Relaxed point defects in Nb8SnSb7Zr8 (P4mm)

Each is one defect in a periodic cell, named by the atoms that it adds and removes. Nearby atoms may have rearranged, and its site needn't be the most stable one. Unless it was free, the lattice is the bulk crystal's, which may come from another functional.

One Zr vacancy (Nb32Sb28Sn4Zr31), relaxed in r2SCAN:
95
Lattice="11.612 0 0 11.612 11.612 0 23.2239 0 15.0902" pbc="T T T"
Sn 5.806 0 2.094
Sn 11.612 0 2.095
Sb 8.709 2.903 2.073
Sb 14.515 2.903 2.073
Sn 11.612 5.806 2.094
Sn 17.418 5.806 2.097
Sb 14.515 8.709 2.073
Sb 20.321 8.709 2.073
Zr 8.714 0 2.53
Zr 14.51 0 2.53
Zr 11.612 2.898 2.53
Zr 17.418 2.9 2.535
Zr 14.512 5.806 2.535
Zr 20.323 5.806 2.535
Zr 17.418 8.711 2.535
Zr 23.224 8.714 2.53
Zr 11.612 0 5.047
Zr 17.418 0 5.049
Zr 14.518 2.906 5.021
Zr 20.318 2.906 5.021
Zr 23.224 5.806 5.049
Zr 20.318 8.706 5.021
Zr 26.13 8.706 5.021
Zr 17.418 5.806 5.053
Sb 8.707 0 5.464
Sb 14.517 0 5.464
Sb 11.612 2.905 5.464
Sb 17.418 2.901 5.475
Sb 14.513 5.806 5.475
Sb 20.323 5.806 5.475
Sb 17.418 8.711 5.475
Sb 23.224 8.707 5.464
Nb 13.051 1.439 7.544
Nb 21.785 1.439 7.544
Nb 21.785 10.173 7.544
Nb 24.663 10.173 7.544
Nb 15.964 1.439 7.561
Nb 18.872 1.439 7.561
Nb 18.875 4.349 7.551
Nb 27.573 4.349 7.551
Nb 21.785 4.352 7.561
Nb 24.663 4.352 7.561
Nb 21.785 7.26 7.561
Nb 24.663 7.26 7.561
Nb 27.573 7.263 7.551
Nb 30.487 7.263 7.551
Nb 27.575 10.173 7.561
Nb 30.484 10.173 7.561
Sb 29.03 2.898 9.623
Sb 26.122 5.806 9.623
Sb 31.938 5.806 9.623
Sb 29.03 8.714 9.623
Sb 20.439 0 9.653
Sb 26.009 0 9.653
Sb 23.224 2.785 9.653
Sb 34.836 8.827 9.653
Zr 17.418 0 10.039
Zr 23.224 5.806 10.039
Zr 29.03 5.806 10.046
Zr 20.305 2.919 10.063
Zr 26.143 2.919 10.063
Zr 26.143 8.693 10.063
Zr 31.917 8.693 10.063
Zr 29.03 2.886 12.549
Zr 26.11 5.806 12.549
Zr 31.95 5.806 12.549
Zr 29.03 8.726 12.549
Zr 20.301 0 12.581
Zr 26.147 0 12.581
Zr 23.224 2.923 12.581
Zr 34.836 8.689 12.581
Sb 23.224 0 12.908
Sb 29.03 0 12.998
Sb 26.13 2.906 12.994
Sb 31.93 2.906 12.994
Sb 29.03 5.806 12.99
Sb 34.836 5.806 12.998
Sb 31.93 8.706 12.994
Sb 37.742 8.706 12.994
Nb 24.666 1.442 15.079
Nb 27.58 1.449 15.081
Nb 30.48 1.449 15.081
Nb 33.394 1.442 15.079
Nb 27.582 4.358 15.081
Nb 30.478 4.358 15.081
Nb 33.387 4.356 15.081
Nb 36.285 4.356 15.081
Nb 30.478 7.254 15.081
Nb 33.387 7.256 15.081
Nb 36.285 7.256 15.081
Nb 39.194 7.254 15.081
Nb 33.394 10.17 15.079
Nb 36.278 10.17 15.079
Nb 39.192 10.163 15.081
Nb 42.092 10.163 15.081

One Nb vacancy (Nb31Sb28Sn4Zr32), relaxed in r2SCAN:
95
Lattice="11.612 0 0 11.612 11.612 0 23.2239 0 15.0902" pbc="T T T"
Sn 5.804 0.008 2.095
Sn 11.616 0.004 2.092
Sb 8.711 2.898 2.078
Sb 14.509 2.898 2.077
Sn 11.62 5.804 2.095
Sn 17.424 5.812 2.09
Sb 14.51 8.711 2.078
Sb 20.317 8.705 2.073
Zr 17.409 2.911 2.54
Zr 14.523 5.797 2.54
Zr 20.33 5.799 2.532
Zr 17.411 8.718 2.532
Zr 23.22 8.717 2.539
Zr 20.328 11.608 2.539
Zr 11.607 2.906 2.563
Zr 26.13 11.607 2.563
Zr 17.333 0.023 5.049
Zr 20.396 2.889 5.027
Zr 14.605 2.993 5.01
Zr 23.247 5.721 5.049
Zr 17.442 5.83 5.042
Zr 20.305 8.693 5.024
Zr 26.113 8.784 5.027
Zr 23.129 11.517 5.031
Sb 14.414 0.093 5.547
Sb 11.705 2.802 5.547
Sb 17.475 2.924 5.477
Sb 20.347 5.787 5.468
Sb 14.536 5.863 5.477
Sb 23.211 8.646 5.476
Sb 17.398 8.735 5.468
Sb 20.258 11.599 5.476
Nb 18.87 1.46 7.548
Nb 24.684 7.258 7.548
Nb 21.794 1.377 7.552
Nb 15.939 1.52 7.552
Nb 21.821 4.296 7.554
Nb 24.744 4.327 7.552
Nb 18.92 4.357 7.551
Nb 27.644 4.42 7.552
Nb 21.788 7.198 7.551
Nb 27.581 7.308 7.551
Nb 30.491 7.267 7.551
Nb 33.31 10.086 7.553
Nb 24.601 10.182 7.552
Nb 27.52 10.21 7.554
Nb 30.422 10.176 7.551
Sb 26.02 0.099 9.555
Sb 23.323 2.796 9.555
Sb 29.092 2.92 9.623
Sb 31.956 5.788 9.634
Sb 26.143 5.868 9.623
Sb 34.825 8.641 9.624
Sb 29.012 8.732 9.634
Sb 31.865 11.601 9.624
Zr 17.328 0.018 10.057
Zr 20.403 2.89 10.056
Zr 26.223 3 10.076
Zr 23.242 5.716 10.057
Zr 29.048 5.825 10.063
Zr 31.92 8.696 10.06
Zr 26.114 8.791 10.056
Zr 34.733 11.509 10.08
Zr 23.219 2.904 12.53
Zr 37.74 11.607 12.53
Zr 29.019 2.91 12.552
Zr 26.134 5.795 12.552
Zr 31.943 5.798 12.561
Zr 29.022 8.72 12.561
Zr 34.831 8.717 12.552
Zr 31.941 11.607 12.552
Sb 23.227 0.004 12.996
Sb 29.026 0.008 12.991
Sb 26.12 2.896 12.995
Sb 31.934 2.898 12.992
Sb 29.036 5.812 12.998
Sb 34.844 5.802 12.991
Sb 31.929 8.705 12.997
Sb 37.734 8.71 12.992
Nb 24.671 1.447 15.081
Nb 33.385 1.445 15.08
Nb 27.578 1.454 15.08
Nb 30.477 1.452 15.079
Nb 33.396 4.348 15.08
Nb 27.584 4.36 15.081
Nb 30.488 4.359 15.08
Nb 36.29 4.354 15.08
Nb 33.389 7.246 15.08
Nb 30.481 7.257 15.079
Nb 36.288 7.253 15.079
Nb 39.195 7.264 15.08
Nb 33.384 10.16 15.082
Nb 36.281 10.161 15.08
Nb 39.184 10.172 15.08
Nb 42.082 10.165 15.08

One Sn vacancy (Nb32Sb28Sn3Zr32, net moment 0.8 μB), relaxed in r2SCAN:
95
Lattice="11.612 0 0 11.612 11.612 0 23.2239 0 15.0902" pbc="T T T"
Nb 10.187 1.425 0.027
Nb 13.037 1.425 0.027
Nb 13.037 10.187 0.027
Nb 21.799 10.187 0.027
Sn 5.806 0 2.11
Sb 8.717 2.895 2.08
Sb 14.507 2.895 2.08
Sn 11.612 5.806 2.11
Sn 17.418 5.806 2.09
Sb 14.507 8.717 2.08
Sb 20.329 8.717 2.08
Zr 8.781 0 2.483
Zr 14.443 0 2.483
Zr 11.612 2.831 2.483
Zr 17.418 2.902 2.53
Zr 14.514 5.806 2.53
Zr 20.322 5.806 2.53
Zr 17.418 8.71 2.53
Zr 23.224 8.781 2.483
Zr 11.612 0 4.975
Zr 17.418 0 5.047
Zr 14.511 2.899 5.024
Zr 20.325 2.899 5.024
Zr 17.418 5.806 5.042
Zr 23.224 5.806 5.047
Zr 20.325 8.713 5.024
Zr 26.123 8.713 5.024
Sb 8.714 0 5.45
Sb 14.51 0 5.45
Sb 11.612 2.898 5.45
Sb 23.224 8.714 5.45
Sb 17.418 2.903 5.467
Sb 14.515 5.806 5.467
Sb 20.321 5.806 5.467
Sb 17.418 8.709 5.467
Nb 13.054 1.442 7.539
Nb 21.782 1.442 7.539
Nb 15.96 1.451 7.549
Nb 18.875 1.451 7.549
Nb 21.773 4.348 7.549
Nb 24.675 4.348 7.549
Nb 18.868 4.356 7.55
Nb 27.579 4.356 7.55
Nb 21.773 7.263 7.549
Nb 24.675 7.263 7.549
Nb 27.579 7.256 7.55
Nb 30.48 7.256 7.55
Nb 21.782 10.17 7.539
Nb 24.666 10.17 7.539
Nb 27.572 10.161 7.549
Nb 30.487 10.161 7.549
Sb 20.326 0 9.632
Sb 26.122 0 9.632
Sb 23.224 2.898 9.632
Sb 29.03 2.902 9.628
Sb 26.126 5.806 9.628
Sb 31.934 5.806 9.628
Sb 29.03 8.71 9.628
Sb 34.836 8.714 9.632
Zr 17.418 0 10.061
Zr 23.224 0 10.074
Zr 20.32 2.904 10.061
Zr 26.127 2.904 10.061
Zr 23.224 5.806 10.061
Zr 29.03 5.806 10.064
Zr 26.127 8.708 10.061
Zr 31.932 8.708 10.061
Zr 20.34 0 12.574
Zr 26.107 0 12.574
Zr 23.224 2.883 12.574
Zr 29.03 2.901 12.562
Zr 26.125 5.806 12.562
Zr 31.934 5.806 12.562
Zr 29.03 8.711 12.562
Zr 34.836 8.729 12.574
Sb 23.224 0 13.019
Sb 29.03 0 13.001
Sb 26.129 2.905 13.004
Sb 31.931 2.905 13.004
Sb 29.03 5.806 13.006
Sb 34.836 5.806 13.001
Sb 31.931 8.707 13.004
Sb 37.741 8.707 13.004
Nb 27.567 1.442 15.088
Nb 30.492 1.442 15.088
Nb 33.394 4.343 15.088
Nb 36.278 4.343 15.088
Nb 27.575 4.352 15.085
Nb 30.484 4.352 15.085
Nb 30.484 7.26 15.085
Nb 33.394 7.268 15.088
Nb 36.278 7.268 15.088
Nb 39.187 7.26 15.085
Nb 39.179 10.17 15.088
Nb 42.104 10.17 15.088

One Sb vacancy (Nb32Sb27Sn4Zr32, net moment 1 μB), relaxed in r2SCAN:
95
Lattice="11.612 0 0 11.612 11.612 0 23.2239 0 15.0902" pbc="T T T"
Sn 5.804 0 2.093
Sn 11.614 0 2.093
Sb 8.709 2.902 2.072
Sb 14.515 2.901 2.076
Sn 11.612 5.806 2.09
Sn 17.418 5.806 2.09
Sb 14.515 8.711 2.076
Sb 20.321 8.71 2.072
Zr 8.709 0 2.539
Zr 14.515 0 2.536
Zr 11.612 2.903 2.538
Zr 17.417 2.903 2.538
Zr 14.515 5.806 2.537
Zr 20.321 5.806 2.539
Zr 17.417 8.709 2.538
Zr 23.224 8.709 2.538
Zr 14.515 2.892 5.033
Zr 20.321 2.909 5.024
Zr 17.424 5.806 5.044
Zr 23.218 5.806 5.044
Zr 20.321 8.703 5.024
Zr 26.127 8.72 5.033
Zr 11.623 0 5.053
Zr 17.407 0 5.053
Sb 8.709 0 5.48
Sb 14.515 0 5.479
Sb 11.611 2.904 5.479
Sb 17.419 2.904 5.479
Sb 14.515 5.806 5.479
Sb 20.321 5.806 5.479
Sb 17.419 8.708 5.479
Sb 23.223 8.708 5.479
Nb 13.093 1.422 7.582
Nb 15.937 1.422 7.582
Nb 18.852 1.444 7.562
Nb 21.789 1.444 7.562
Nb 24.683 4.337 7.561
Nb 27.571 4.337 7.561
Nb 18.866 4.351 7.555
Nb 21.775 4.351 7.555
Nb 21.775 7.261 7.555
Nb 24.683 7.275 7.561
Nb 27.571 7.275 7.561
Nb 30.478 7.261 7.555
Nb 24.705 10.19 7.582
Nb 27.549 10.19 7.582
Nb 30.464 10.168 7.562
Nb 33.401 10.168 7.562
Sb 23.23 2.897 9.632
Sb 29.023 2.897 9.632
Sb 31.933 5.806 9.633
Sb 29.023 8.715 9.632
Sb 34.842 8.715 9.632
Sb 20.321 0 9.657
Sb 26.127 5.806 9.657
Zr 17.251 0 10.01
Zr 23.391 0 10.01
Zr 26.127 2.737 10.007
Zr 26.127 8.875 10.007
Zr 20.321 2.898 10.063
Zr 23.228 5.806 10.066
Zr 29.025 5.806 10.066
Zr 31.933 8.714 10.063
Zr 26.127 0 12.472
Zr 20.321 0 12.57
Zr 23.228 2.899 12.556
Zr 29.026 2.899 12.556
Zr 26.127 5.806 12.57
Zr 31.933 5.806 12.56
Zr 29.026 8.713 12.556
Zr 34.84 8.713 12.556
Sb 23.232 0 12.978
Sb 29.022 0 12.978
Sb 26.127 2.895 12.978
Sb 31.933 2.903 12.992
Sb 29.03 5.806 12.993
Sb 34.836 5.806 12.993
Sb 31.933 8.709 12.992
Sb 37.739 8.717 12.978
Nb 24.681 1.441 15.073
Nb 27.572 1.441 15.073
Nb 30.474 1.449 15.077
Nb 33.392 1.449 15.077
Nb 27.58 4.351 15.078
Nb 30.48 4.358 15.079
Nb 33.386 4.358 15.079
Nb 36.285 4.351 15.078
Nb 30.48 7.254 15.079
Nb 33.386 7.254 15.079
Nb 36.285 7.26 15.078
Nb 39.192 7.26 15.078
Nb 33.392 10.163 15.077
Nb 36.293 10.171 15.073
Nb 39.184 10.171 15.073
Nb 42.086 10.163 15.077
